Relaxed structures: Fd-3m LaPt2(100) on Fm-3m TiN(100)

4 cells of LaPt2(100) on 13 of TiN(100), with [01-1] along [015]; the film is strained by −2.2% and −2.2% in the plane and +2.9% along its normal. The learned potential PET-MAD placed the film on the substrate, for up to three pairs of terminations. DFT then relaxed up to 6 Å on each side of the interface, with the rest of the substrate held and the rest of the film rigid, and the same atoms of each slab alone.

The interface (24 La, 78 N, 48 Pt and 78 Ti atoms), relaxed in r2SCAN+rVV10:
228
Lattice="-8.9787 -5.9858 0 5.9858 -8.9787 0 0 0 38.4" pbc="T T F"
N -2.991 -11.972 7.276
N 0.001 -11.972 7.276
N -5.984 -8.979 7.276
N -2.992 -8.979 7.276
N 0.001 -8.979 7.276
N 2.994 -8.979 7.276
N -5.984 -5.986 7.276
N -2.991 -5.986 7.276
N 0.001 -5.986 7.276
N 2.994 -5.986 7.276
N -2.991 -2.993 7.276
N 0.001 -2.993 7.276
N 0.001 0 7.276
Ti -1.496 -13.471 7.459
Ti -4.489 -10.478 7.459
Ti -1.496 -10.478 7.459
Ti 1.497 -10.478 7.459
Ti -7.482 -7.485 7.459
Ti -4.489 -7.485 7.459
Ti -1.496 -7.485 7.459
Ti 1.496 -7.485 7.459
Ti 4.489 -7.485 7.459
Ti -4.489 -4.492 7.459
Ti -1.496 -4.492 7.459
Ti 1.496 -4.492 7.459
Ti -1.496 -1.499 7.459
N -1.497 -13.47 9.439
N -4.49 -10.477 9.439
N -1.497 -10.477 9.439
N 1.496 -10.477 9.439
N -7.482 -7.484 9.439
N -4.49 -7.484 9.439
N -1.497 -7.484 9.439
N 1.496 -7.484 9.439
N 4.489 -7.484 9.439
N -4.49 -4.491 9.439
N -1.497 -4.491 9.439
N 1.496 -4.491 9.439
N -1.497 -1.498 9.439
Ti -2.995 -11.974 9.46
Ti -0.002 -11.974 9.46
Ti -5.988 -8.981 9.46
Ti -2.995 -8.981 9.46
Ti -0.002 -8.981 9.46
Ti 2.991 -8.981 9.46
Ti -5.988 -5.988 9.46
Ti -2.995 -5.988 9.46
Ti -0.002 -5.988 9.46
Ti 2.991 -5.988 9.46
Ti -2.995 -2.995 9.46
Ti -0.002 -2.995 9.46
Ti -0.002 -0.002 9.46
Ti -1.499 -13.468 11.54
Ti -4.492 -10.475 11.54
Ti -1.499 -10.475 11.54
Ti 1.494 -10.475 11.54
Ti -7.485 -7.482 11.54
Ti -4.492 -7.482 11.54
Ti -1.499 -7.482 11.54
Ti 1.494 -7.482 11.54
Ti 4.487 -7.482 11.54
Ti -4.492 -4.49 11.54
Ti -1.499 -4.49 11.54
Ti 1.494 -4.49 11.54
Ti -1.499 -1.497 11.54
N -2.993 -11.973 11.569
N 0 -11.973 11.569
N -5.986 -8.98 11.569
N -2.993 -8.98 11.569
N 0 -8.98 11.569
N 2.992 -8.98 11.569
N -5.986 -5.987 11.569
N -2.993 -5.987 11.569
N 0 -5.987 11.569
N 2.992 -5.987 11.569
N -2.993 -2.994 11.569
N 0 -2.994 11.569
N -0.001 -0.001 11.569
N -4.49 -10.478 13.645
N -1.494 -10.48 13.65
N 1.497 -10.473 13.637
N -4.492 -7.486 13.636
N -1.498 -7.483 13.622
N 1.498 -7.479 13.638
N -4.491 -4.492 13.64
N 1.496 -4.488 13.647
N -1.496 -13.471 13.662
Ti -2.993 -11.983 13.675
Ti -0.001 -11.975 13.682
Ti -5.993 -8.978 13.678
Ti -2.989 -8.99 13.668
Ti 0.007 -8.981 13.664
Ti 2.995 -8.974 13.678
N -7.486 -7.483 13.653
N 4.493 -7.482 13.664
Ti -5.991 -5.992 13.675
Ti -3.003 -5.986 13.662
Ti -0.004 -5.978 13.668
Ti 2.999 -5.986 13.68
N -1.5 -4.486 13.65
Ti -2.992 -2.99 13.679
Ti 0.004 -2.984 13.669
N -1.498 -1.495 13.659
Ti -0.002 0 13.704
Ti -1.488 -10.496 15.743
Ti 1.51 -10.452 15.741
Ti -4.492 -7.491 15.742
Ti -1.497 -7.48 15.715
Ti 1.497 -7.474 15.744
Ti -4.498 -4.516 15.744
Ti -1.505 -4.473 15.741
Ti -1.492 -13.475 15.809
N -2.983 -11.979 15.825
N 0.006 -11.977 15.784
Ti -4.478 -10.49 15.756
N -5.986 -8.983 15.806
N -2.984 -8.99 15.752
N 0.002 -8.978 15.788
N 2.996 -8.969 15.81
Ti -7.481 -7.485 15.773
Ti 4.49 -7.48 15.781
N -5.987 -5.996 15.809
N -2.994 -5.991 15.789
N -0.008 -5.974 15.751
N 2.994 -5.981 15.795
Ti 1.484 -4.472 15.759
N -2.996 -2.991 15.785
N -0.01 -2.988 15.815
Ti -1.496 -1.494 15.804
N 0.001 -0.001 15.832
Ti -2.95 -8.982 17.714
Ti -0.049 -5.996 17.715
Ti 0.052 -11.941 17.77
N 1.512 -10.5 17.841
Ti -5.987 -8.992 17.837
Ti 0.007 -8.934 17.842
N -4.421 -7.545 17.825
N -1.496 -7.483 17.847
N 1.432 -7.42 17.844
Ti -8.966 -5.997 17.827
Ti 2.995 -5.942 17.805
Ti -3.035 -3.019 17.774
Ti -2.976 -11.964 17.935
N -1.462 -10.466 17.87
N -4.487 -10.449 17.92
Ti 2.929 -8.934 17.881
N -7.503 -7.492 17.859
N 4.499 -7.475 17.912
Ti -5.917 -6.047 17.889
Ti -2.995 -6.033 17.853
N -4.496 -4.466 17.86
N -1.522 -4.498 17.852
N 1.501 -4.522 17.943
Ti -0.006 -3.003 17.94
N -1.456 -13.487 18.025
N -1.528 -1.483 18.014
Pt -1.001 -10.279 20.006
Pt -1.814 -4.627 19.989
Pt 3.71 -7.44 20.078
Pt -6.399 -7.471 20.242
Pt 1.411 -8.98 20.314
Pt -4.209 -5.895 20.319
Pt -3.232 -11.752 20.523
Pt 0.436 -3.095 20.481
La -0.888 -13.408 20.71
La 1.055 -6.022 20.736
La -1.981 -1.522 20.716
La -3.806 -8.828 20.857
Pt 0.694 -10.927 22.099
Pt -0.721 -8.617 22.12
Pt -2.08 -6.291 22.112
Pt -3.515 -3.986 22.111
Pt -3.677 -13.842 22.246
Pt 3.718 -5.657 22.245
Pt -6.599 -9.317 22.286
Pt -8.135 -7.08 22.276
La 2.343 -8.273 23.027
La -5.176 -6.63 23.056
La -0.673 -3.788 23.12
La -2.134 -11.149 23.157
Pt 2.67 -11.155 24.112
Pt -2.569 -8.162 24.1
Pt -0.265 -6.756 24.112
Pt -5.494 -3.755 24.113
Pt -4.747 -9.738 24.164
Pt -7.781 -5.197 24.177
Pt 1.939 -5.209 24.194
Pt -1.037 -0.737 24.183
La -4.425 -12.709 25.128
La 0.102 -9.687 25.111
La -7.387 -8.213 25.133
La -2.918 -5.229 25.109
Pt -1.409 -12.33 26.126
Pt -2.907 -10.086 26.119
Pt 3.08 -9.337 26.126
Pt -4.402 -7.841 26.126
Pt 1.582 -7.093 26.119
Pt -5.9 -5.597 26.119
Pt 0.087 -4.848 26.126
Pt -1.411 -2.604 26.119
La -5.906 -10.459 27.111
La -1.417 -7.466 27.111
La -8.899 -5.969 27.111
La -4.41 -2.977 27.111
Pt -3.287 -11.952 28.137
Pt 1.202 -8.959 28.137
Pt -6.28 -7.463 28.137
Pt -1.791 -4.47 28.137
Pt -1.056 -10.468 28.157
Pt 3.433 -7.475 28.157
Pt -4.049 -5.978 28.157
Pt 0.44 -2.985 28.157
La -3.66 -8.964 29.105
La 0.829 -5.971 29.105
La -6.653 -4.474 29.105
La -2.164 -1.481 29.105
Pt -3.629 -13.858 30.086
Pt -5.174 -11.548 30.098
Pt 0.86 -10.865 30.086
Pt -6.622 -9.368 30.086
Pt -0.685 -8.555 30.098
Pt -8.167 -7.059 30.098
Pt -2.133 -6.375 30.086
Pt -3.678 -4.066 30.098
La -2.166 -11.213 31.08
La 2.324 -8.221 31.08
La -5.159 -6.724 31.08
La -0.669 -3.731 31.08

The strained slab of Fd-3m LaPt2(100) alone (24 La and 48 Pt atoms), relaxed in r2SCAN+rVV10:
72
Lattice="-8.9787 -5.9858 0 5.9858 -8.9787 0 0 0 24" pbc="T T F"
Pt -3.254 -11.946 6.638
Pt -1.049 -10.478 6.641
Pt 1.237 -8.955 6.639
Pt -6.246 -7.458 6.639
Pt 3.439 -7.482 6.641
Pt -4.043 -5.987 6.641
Pt -1.758 -4.462 6.639
Pt 0.448 -2.997 6.641
La -3.649 -8.967 6.902
La 0.84 -5.975 6.896
La -6.641 -4.477 6.899
La -2.152 -1.485 6.897
Pt -3.642 -13.836 8.524
Pt -5.145 -11.579 8.527
Pt 0.847 -10.844 8.525
Pt -6.634 -9.346 8.525
Pt -0.657 -8.587 8.526
Pt -8.139 -7.091 8.526
Pt -2.146 -6.354 8.524
Pt -3.65 -4.098 8.527
La -2.15 -11.212 9.348
La 2.339 -8.219 9.347
La -5.143 -6.722 9.348
La -0.654 -3.73 9.347
Pt -4.774 -9.716 10.47
Pt -2.522 -8.216 10.467
Pt -0.284 -6.723 10.469
Pt -7.767 -5.227 10.469
Pt 1.968 -5.223 10.467
Pt -5.514 -3.726 10.468
Pt -3.278 -2.234 10.47
Pt -1.025 -0.733 10.467
La -4.396 -12.708 11.432
La 0.094 -9.714 11.432
La -7.389 -8.218 11.432
La -2.899 -5.225 11.432
Pt -1.397 -12.335 12.439
Pt -2.895 -10.091 12.431
Pt 3.092 -9.342 12.439
Pt -4.39 -7.846 12.439
Pt 1.594 -7.098 12.431
Pt -5.888 -5.602 12.431
Pt 0.099 -4.853 12.439
Pt -1.398 -2.609 12.431
La -5.894 -10.464 13.423
La -1.404 -7.471 13.423
La -8.887 -5.974 13.423
La -4.397 -2.981 13.423
Pt -3.275 -11.957 14.449
Pt 1.214 -8.964 14.449
Pt -6.268 -7.468 14.449
Pt -1.778 -4.475 14.449
Pt -1.044 -10.473 14.47
Pt 3.446 -7.48 14.47
Pt -4.037 -5.983 14.47
Pt 0.453 -2.99 14.47
La -3.648 -8.969 15.417
La 0.841 -5.976 15.417
La -6.641 -4.479 15.417
La -2.152 -1.486 15.417
Pt -3.617 -13.863 16.399
Pt -5.162 -11.553 16.411
Pt 0.872 -10.87 16.399
Pt -6.61 -9.373 16.399
Pt -0.672 -8.56 16.411
Pt -8.155 -7.064 16.411
Pt -2.121 -6.38 16.399
Pt -3.665 -4.071 16.411
La -2.154 -11.218 17.392
La 2.336 -8.225 17.392
La -5.146 -6.729 17.392
La -0.657 -3.736 17.392

The interface (24 La, 78 N, 48 Pt and 78 Ti atoms), relaxed in r2SCAN+rVV10:
228
Lattice="-8.9787 -5.9858 0 5.9858 -8.9787 0 0 0 38.4" pbc="T T F"
N -2.991 -11.972 7.096
N 0.001 -11.972 7.096
N -5.984 -8.979 7.096
N -2.992 -8.979 7.096
N 0.001 -8.979 7.096
N 2.994 -8.979 7.096
N -5.984 -5.986 7.096
N -2.991 -5.986 7.096
N 0.001 -5.986 7.096
N 2.994 -5.986 7.096
N -2.991 -2.993 7.096
N 0.001 -2.993 7.096
N 0.001 0 7.096
Ti -1.496 -13.471 7.279
Ti -4.489 -10.478 7.279
Ti -1.496 -10.478 7.279
Ti 1.497 -10.478 7.279
Ti -7.482 -7.485 7.279
Ti -4.489 -7.485 7.279
Ti -1.496 -7.485 7.279
Ti 1.496 -7.485 7.279
Ti 4.489 -7.485 7.279
Ti -4.489 -4.492 7.279
Ti -1.496 -4.492 7.279
Ti 1.496 -4.492 7.279
Ti -1.496 -1.499 7.279
N -1.497 -13.47 9.26
Ti -2.995 -11.974 9.28
Ti -0.002 -11.974 9.28
N -4.49 -10.477 9.26
N -1.497 -10.477 9.26
N 1.496 -10.477 9.26
Ti -5.988 -8.981 9.28
Ti -2.995 -8.981 9.28
Ti -0.002 -8.981 9.28
Ti 2.991 -8.981 9.28
N -7.482 -7.484 9.26
N -4.49 -7.484 9.26
N -1.497 -7.484 9.26
N 1.496 -7.484 9.26
N 4.489 -7.484 9.26
Ti -5.988 -5.988 9.28
Ti -2.995 -5.988 9.28
Ti -0.002 -5.988 9.28
Ti 2.991 -5.988 9.28
N -4.49 -4.491 9.26
N -1.497 -4.491 9.26
N 1.496 -4.491 9.26
Ti -2.995 -2.995 9.28
Ti -0.002 -2.995 9.28
N -1.497 -1.498 9.26
Ti -0.002 -0.002 9.28
Ti -1.499 -13.468 11.36
N -2.993 -11.973 11.389
N 0 -11.973 11.389
Ti -4.492 -10.475 11.36
Ti -1.499 -10.475 11.36
Ti 1.494 -10.475 11.36
N -5.986 -8.98 11.389
N -2.993 -8.98 11.389
N 0 -8.98 11.389
N 2.992 -8.98 11.389
Ti -7.485 -7.482 11.36
Ti -4.492 -7.482 11.36
Ti -1.499 -7.482 11.36
Ti 1.494 -7.482 11.36
Ti 4.487 -7.482 11.36
N -5.986 -5.987 11.389
N -2.993 -5.987 11.389
N 0 -5.987 11.389
N 2.992 -5.987 11.389
Ti -4.492 -4.49 11.36
Ti -1.499 -4.49 11.36
Ti 1.494 -4.49 11.36
N -2.993 -2.994 11.389
N 0 -2.994 11.389
Ti -1.499 -1.497 11.36
N -0.001 -0.001 11.389
N 1.494 -7.484 13.449
N -1.497 -4.49 13.447
N -1.497 -1.497 13.444
N -1.499 -13.471 13.484
Ti -2.996 -11.972 13.5
Ti -0.006 -11.98 13.513
N -4.488 -10.476 13.487
N -1.499 -10.482 13.481
N 1.495 -10.481 13.471
Ti -5.983 -8.979 13.503
Ti -2.992 -8.98 13.499
Ti -0.003 -8.985 13.505
Ti 2.99 -8.976 13.493
N -7.482 -7.482 13.454
N -4.489 -7.484 13.473
N -1.497 -7.483 13.475
N 4.489 -7.482 13.465
Ti -8.973 -5.983 13.498
Ti -5.987 -5.99 13.511
Ti -3.002 -5.988 13.504
Ti 0.003 -5.988 13.489
Ti 2.989 -5.984 13.497
N -4.493 -4.492 13.459
N 1.499 -4.487 13.458
Ti -2.998 -2.995 13.493
Ti 0.006 -2.992 13.493
Ti 1.502 -7.484 15.549
Ti -1.498 -4.489 15.541
Ti -1.506 -1.494 15.531
Ti -1.515 -13.453 15.597
N -0.007 -11.978 15.632
Ti -4.471 -10.472 15.591
Ti -1.502 -10.478 15.65
Ti 1.478 -10.495 15.565
N -5.976 -8.972 15.619
N -2.987 -8.979 15.64
N -0.001 -8.988 15.623
N 2.982 -8.988 15.568
N 5.98 -8.977 15.607
Ti -7.479 -7.48 15.553
Ti -4.475 -7.48 15.621
Ti -1.5 -7.496 15.567
Ti 4.48 -7.489 15.6
N -5.986 -5.983 15.617
N -2.986 -5.99 15.605
N 0.002 -5.988 15.585
N 2.994 -5.983 15.608
Ti -4.484 -4.495 15.571
Ti 1.499 -4.482 15.583
N -2.998 -2.996 15.603
N 0.001 -2.989 15.558
N -2.997 -11.98 15.652
Ti 2.974 -9.022 17.542
Ti -0.041 -2.955 17.509
Ti 0.067 -12.04 17.639
N -4.495 -10.478 17.635
Ti -6.014 -8.941 17.628
Ti 0.073 -8.938 17.637
N -1.467 -7.461 17.645
Ti -6.015 -5.991 17.609
Ti 0.029 -5.975 17.584
Ti 2.942 -5.995 17.612
Ti -2.946 -5.906 17.606
Ti -2.945 -3.025 17.629
Ti -0.02 -0.073 17.628
N -1.486 -13.478 17.742
Ti -3.063 -12.042 17.71
N 1.496 -10.481 17.708
Ti -2.977 -8.958 17.692
N -7.501 -7.497 17.715
N 1.512 -7.486 17.704
N -4.469 -4.507 17.73
N -1.481 -4.451 17.692
N -1.487 -1.509 17.684
N -1.484 -10.49 17.818
N -4.479 -7.456 17.826
N 4.421 -7.518 17.76
N 1.468 -4.468 17.777
Pt -4.61 -10.436 19.653
Pt -1.247 -7.187 19.672
Pt -2.001 -13.761 19.793
Pt 1.837 -10.702 19.784
La -1.372 -10.613 20.325
La 3.79 -8.034 20.349
La 1.057 -4.191 20.283
La -4.205 -7.159 20.401
Pt 0.782 -6.735 21.619
Pt -4.41 -3.611 21.721
Pt -2.222 -2.038 21.665
Pt 0.124 -0.62 21.701
Pt -6.452 -5.401 21.796
Pt 3.118 -5.348 21.791
Pt -3.734 -9.699 22
Pt -1.451 -8.163 22.015
La -1.831 -5.097 22.372
La 1.23 -9.641 22.631
La -3.125 -12.691 22.652
La -6.332 -8.24 22.826
Pt -0.281 -2.658 23.564
Pt 2.699 -7.175 23.697
Pt -4.596 -5.597 23.673
Pt 1.214 -4.897 23.742
Pt -0.253 -12.404 23.762
Pt -1.735 -10.142 23.778
Pt 4.281 -9.347 23.771
Pt -3.262 -7.894 23.908
La -0.277 -7.393 24.703
La -7.752 -5.969 24.712
La -3.241 -2.987 24.653
La -4.785 -10.532 24.752
Pt -2.156 -11.946 25.712
Pt 0.087 -10.45 25.715
Pt 2.333 -8.953 25.712
Pt -5.149 -7.457 25.712
Pt 4.577 -7.457 25.715
Pt -2.906 -5.96 25.715
Pt -0.66 -4.464 25.712
Pt 1.584 -2.968 25.715
La -2.537 -8.946 26.721
La 1.953 -5.953 26.721
La -5.529 -4.456 26.721
La -1.04 -1.463 26.721
Pt -2.511 -13.851 27.698
Pt -4.003 -11.612 27.732
Pt 1.978 -10.858 27.698
Pt -5.504 -9.361 27.698
Pt 0.487 -8.619 27.732
Pt -6.995 -7.123 27.732
Pt -1.015 -6.369 27.698
Pt -2.506 -4.13 27.732
La -1.062 -11.168 28.741
La 3.428 -8.175 28.741
La -4.054 -6.678 28.741
La 0.435 -3.685 28.741
Pt -3.609 -9.747 29.689
Pt -1.385 -8.267 29.686
Pt 0.88 -6.754 29.689
Pt -6.602 -5.258 29.689
Pt 3.104 -5.274 29.686
Pt -4.378 -3.778 29.686
Pt -2.112 -2.265 29.689
Pt 0.111 -0.785 29.686
La -3.428 -12.487 31.017
La 1.062 -9.494 31.017
La -6.421 -7.997 31.017
La -1.931 -5.005 31.017
Pt -0.467 -12.047 31.293
Pt 4.023 -9.054 31.293
Pt -3.46 -7.558 31.293
Pt 1.03 -4.565 31.293

The strained slab of Fd-3m LaPt2(100) alone (24 La and 48 Pt atoms), relaxed in r2SCAN+rVV10:
72
Lattice="-8.9787 -5.9858 0 5.9858 -8.9787 0 0 0 25.6" pbc="T T F"
Pt -2.701 -13.549 7.264
Pt 1.79 -10.555 7.265
Pt -5.694 -9.059 7.265
Pt -1.203 -6.065 7.264
La -1.122 -11.052 7.566
La 3.362 -8.05 7.559
La -4.114 -6.563 7.566
La 0.369 -3.561 7.561
Pt -3.61 -9.783 8.845
Pt -1.334 -8.266 8.845
Pt 0.88 -6.789 8.844
Pt -6.603 -5.294 8.845
Pt 3.154 -5.273 8.844
Pt -4.327 -3.777 8.845
Pt -2.114 -2.299 8.844
Pt 0.16 -0.783 8.844
La -3.29 -12.664 9.828
La 1.201 -9.67 9.828
La -6.282 -8.174 9.829
La -1.792 -5.18 9.828
Pt -0.271 -12.326 10.782
Pt -1.764 -10.086 10.816
Pt 4.219 -9.335 10.784
Pt -3.264 -7.837 10.782
Pt 2.726 -7.094 10.814
Pt -4.757 -5.596 10.816
Pt 1.227 -4.845 10.783
Pt -0.267 -2.604 10.815
La -4.76 -10.456 11.821
La -0.271 -7.464 11.821
La -7.753 -5.967 11.822
La -3.264 -2.974 11.821
Pt -2.139 -11.955 12.795
Pt 0.105 -10.459 12.798
Pt 2.351 -8.963 12.795
Pt -5.132 -7.466 12.795
Pt 4.594 -7.466 12.798
Pt -2.888 -5.97 12.798
Pt -0.642 -4.473 12.795
Pt 1.601 -2.977 12.798
La -2.519 -8.955 13.805
La 1.97 -5.962 13.805
La -5.512 -4.465 13.805
La -1.023 -1.473 13.805
Pt -2.494 -13.86 14.781
Pt -3.985 -11.622 14.815
Pt 1.996 -10.867 14.781
Pt -5.487 -9.371 14.781
Pt 0.504 -8.629 14.815
Pt -6.978 -7.132 14.815
Pt -0.997 -6.378 14.781
Pt -2.489 -4.139 14.815
La -1.044 -11.177 15.824
La 3.445 -8.184 15.824
La -4.037 -6.688 15.824
La 0.452 -3.695 15.824
Pt -3.591 -9.757 16.772
Pt -1.368 -8.277 16.77
Pt 0.898 -6.764 16.772
Pt -6.584 -5.267 16.772
Pt 3.121 -5.284 16.77
Pt -4.361 -3.787 16.77
Pt -2.095 -2.275 16.772
Pt 0.129 -0.794 16.77
La -3.41 -12.496 18.1
La 1.079 -9.503 18.1
La -6.403 -8.007 18.1
La -1.914 -5.014 18.1
Pt -0.449 -12.057 18.376
Pt 4.04 -9.064 18.376
Pt -3.442 -7.567 18.376
Pt 1.047 -4.574 18.376

The interface (24 La, 78 N, 48 Pt and 78 Ti atoms), relaxed in r2SCAN+rVV10:
228
Lattice="-8.9787 -5.9858 0 5.9858 -8.9787 0 0 0 38.4" pbc="T T F"
N -2.991 -11.972 7.356
N 0.001 -11.972 7.356
N -5.984 -8.979 7.356
N -2.992 -8.979 7.356
N 0.001 -8.979 7.356
N 2.994 -8.979 7.356
N -5.984 -5.986 7.356
N -2.991 -5.986 7.356
N 0.001 -5.986 7.356
N 2.994 -5.986 7.356
N -2.991 -2.993 7.356
N 0.001 -2.993 7.356
N 0.001 0 7.356
Ti -1.496 -13.471 7.538
Ti -4.489 -10.478 7.538
Ti -1.496 -10.478 7.538
Ti 1.497 -10.478 7.538
Ti -7.482 -7.485 7.538
Ti -4.489 -7.485 7.538
Ti -1.496 -7.485 7.538
Ti 1.496 -7.485 7.538
Ti 4.489 -7.485 7.538
Ti -4.489 -4.492 7.538
Ti -1.496 -4.492 7.538
Ti 1.496 -4.492 7.538
Ti -1.496 -1.499 7.538
N -1.497 -13.47 9.519
Ti -2.995 -11.974 9.539
Ti -0.002 -11.974 9.539
N -4.49 -10.477 9.519
N -1.497 -10.477 9.519
N 1.496 -10.477 9.519
Ti -5.988 -8.981 9.539
Ti -2.995 -8.981 9.539
Ti -0.002 -8.981 9.539
Ti 2.991 -8.981 9.539
N -7.482 -7.484 9.519
N -4.49 -7.484 9.519
N -1.497 -7.484 9.519
N 1.496 -7.484 9.519
N 4.489 -7.484 9.519
Ti -5.988 -5.988 9.539
Ti -2.995 -5.988 9.539
Ti -0.002 -5.988 9.539
Ti 2.991 -5.988 9.539
N -4.49 -4.491 9.519
N -1.497 -4.491 9.519
N 1.496 -4.491 9.519
Ti -2.995 -2.995 9.539
Ti -0.002 -2.995 9.539
N -1.497 -1.498 9.519
Ti -0.002 -0.002 9.539
Ti -1.499 -13.468 11.619
N -2.993 -11.973 11.649
N 0 -11.973 11.649
Ti -4.492 -10.475 11.619
Ti -1.499 -10.475 11.619
Ti 1.494 -10.475 11.619
N -5.986 -8.98 11.649
N -2.993 -8.98 11.649
N 0 -8.98 11.649
N 2.992 -8.98 11.649
Ti -7.485 -7.482 11.619
Ti -4.492 -7.482 11.619
Ti -1.499 -7.482 11.619
Ti 1.494 -7.482 11.619
Ti 4.487 -7.482 11.619
N -5.986 -5.987 11.649
N -2.993 -5.987 11.649
N 0 -5.987 11.649
N 2.992 -5.987 11.649
Ti -4.492 -4.49 11.619
Ti -1.499 -4.49 11.619
Ti 1.494 -4.49 11.619
N -2.993 -2.994 11.649
N 0 -2.994 11.649
Ti -1.499 -1.497 11.619
N -0.001 -0.001 11.649
N -1.497 -13.468 13.719
N -4.492 -10.47 13.735
N -1.495 -10.476 13.73
N 1.499 -10.476 13.735
Ti -5.98 -8.969 13.729
N -7.485 -7.483 13.733
N -4.497 -7.488 13.739
N -1.496 -7.485 13.715
N 1.498 -7.48 13.714
N 4.488 -7.479 13.73
Ti -0.007 -5.989 13.694
N -4.49 -4.493 13.736
N -1.5 -4.493 13.718
N 1.493 -4.486 13.709
N -1.5 -1.496 13.738
Ti -2.994 -11.967 13.773
Ti 0.005 -11.971 13.774
Ti -3.006 -8.984 13.778
Ti 0 -8.98 13.765
Ti 3.001 -8.985 13.766
Ti 5.979 -8.98 13.779
Ti -5.987 -5.994 13.782
Ti -2.995 -5.994 13.775
Ti 2.994 -5.978 13.766
Ti -2.998 -2.989 13.778
Ti -0.003 -2.989 13.767
Ti -1.492 -13.467 15.819
N 0.01 -8.972 15.809
Ti -1.478 -7.464 15.828
Ti 1.477 -7.451 15.827
N -2.991 -6 15.848
N -0.001 -5.987 15.762
N 2.982 -5.976 15.815
Ti -1.48 -4.53 15.833
Ti 1.48 -4.497 15.814
N -0.012 -2.999 15.815
N -3.004 -11.956 15.867
N 0.012 -11.968 15.886
Ti -1.498 -10.458 15.869
Ti 1.521 -10.473 15.86
Ti -4.527 -10.439 15.869
N -5.998 -8.98 15.89
N -2.995 -8.98 15.91
N 2.99 -8.967 15.916
N 5.979 -8.98 15.873
Ti -7.465 -7.518 15.877
Ti -4.498 -7.511 15.877
Ti 4.466 -7.477 15.87
N -5.981 -5.997 15.873
Ti -4.468 -4.491 15.895
N -2.981 -3.004 15.916
Ti -1.513 -1.492 15.875
Ti 0.068 -8.859 17.747
Ti -2.83 -6.062 17.823
Ti 2.843 -5.924 17.766
Ti -0.019 -3.131 17.757
Ti -3.007 -14.863 17.873
N -1.494 -13.46 17.905
Ti -2.925 -11.968 17.86
Ti -0.004 -12.017 17.905
Ti -6.056 -6.01 17.863
N 1.443 -4.504 17.906
N -4.521 -10.502 18.035
N -1.476 -10.459 18.023
N 1.483 -10.448 18.02
Ti -3.078 -9.013 17.976
Ti 3.028 -9.016 18.027
N -7.511 -7.502 18.047
N -4.496 -7.472 18.035
N -1.428 -7.487 17.956
N 1.461 -7.42 17.979
N 4.473 -7.433 18.013
N -1.451 -4.552 17.972
N -4.478 -4.519 18.017
Ti -3.015 -2.929 17.989
N -1.46 -1.511 18.048
Ti -5.954 -8.96 18.294
Ti -0.013 -5.972 18.672
La 4.04 -6.396 20.347
La 0.278 -1.869 20.335
La -0.719 -9.792 20.36
La -4.168 -5.277 20.377
Pt -5.915 -9.371 20.977
Pt -1.259 -6.65 21.027
Pt 0.979 -5.108 21.02
Pt 1.986 -11.309 21.118
Pt 3.77 -9.356 21.129
Pt -2.677 -14.063 21.219
Pt -0.527 -12.591 21.192
Pt -3.416 -8.366 21.159
La 1.464 -7.885 22.079
La -1.68 -3.832 22.143
La -6.229 -6.767 22.284
La -3.002 -10.966 22.372
Pt 2.929 -5.363 23.131
Pt 1.263 -3.265 23.148
Pt 0.013 -10.69 23.184
Pt -1.496 -8.428 23.183
Pt 4.425 -7.639 23.206
Pt -3.158 -6.33 23.158
Pt -4.669 -4.066 23.197
Pt -0.242 -1.007 23.196
La 2.866 -10.335 24.06
La -0.096 -5.863 24.142
La -1.6 -13.349 24.194
La -4.609 -8.846 24.193
Pt 2.502 -7.313 25.141
Pt -2.741 -4.39 25.146
Pt -4.226 -11.808 25.18
Pt -1.948 -10.334 25.181
Pt 0.293 -8.835 25.17
Pt -7.26 -7.364 25.17
Pt -4.994 -5.883 25.173
Pt -0.533 -2.869 25.161
La 0.632 -11.835 26.169
La 5.122 -8.842 26.169
La -2.361 -7.346 26.169
La 2.129 -4.353 26.169
Pt -2.363 -12.214 27.133
Pt -3.852 -9.976 27.146
Pt 2.126 -9.221 27.133
Pt -5.356 -7.725 27.133
Pt 0.637 -6.983 27.146
Pt -6.845 -5.487 27.146
Pt -0.866 -4.732 27.133
Pt -2.355 -2.494 27.146
La -0.871 -9.593 28.275
La 3.618 -6.6 28.275
La -3.864 -5.104 28.275
La 0.625 -2.111 28.275
Pt -2.724 -14.073 29.083
Pt -0.5 -12.589 29.081
Pt 1.765 -11.08 29.083
Pt -5.717 -9.583 29.083
Pt 3.989 -9.596 29.081
Pt -3.493 -8.1 29.081
Pt -1.228 -6.591 29.083
Pt 0.996 -5.107 29.081
La -3.12 -11.086 30.735
La 1.369 -8.093 30.735
La -6.113 -6.597 30.735
La -1.624 -3.604 30.735
Pt -0.147 -10.672 30.976
Pt -1.595 -8.497 30.983
Pt 4.342 -7.679 30.976
Pt -3.14 -6.182 30.976
Pt 2.894 -5.504 30.983
Pt -4.588 -4.008 30.983
Pt 1.349 -3.189 30.976
Pt -0.099 -1.015 30.983
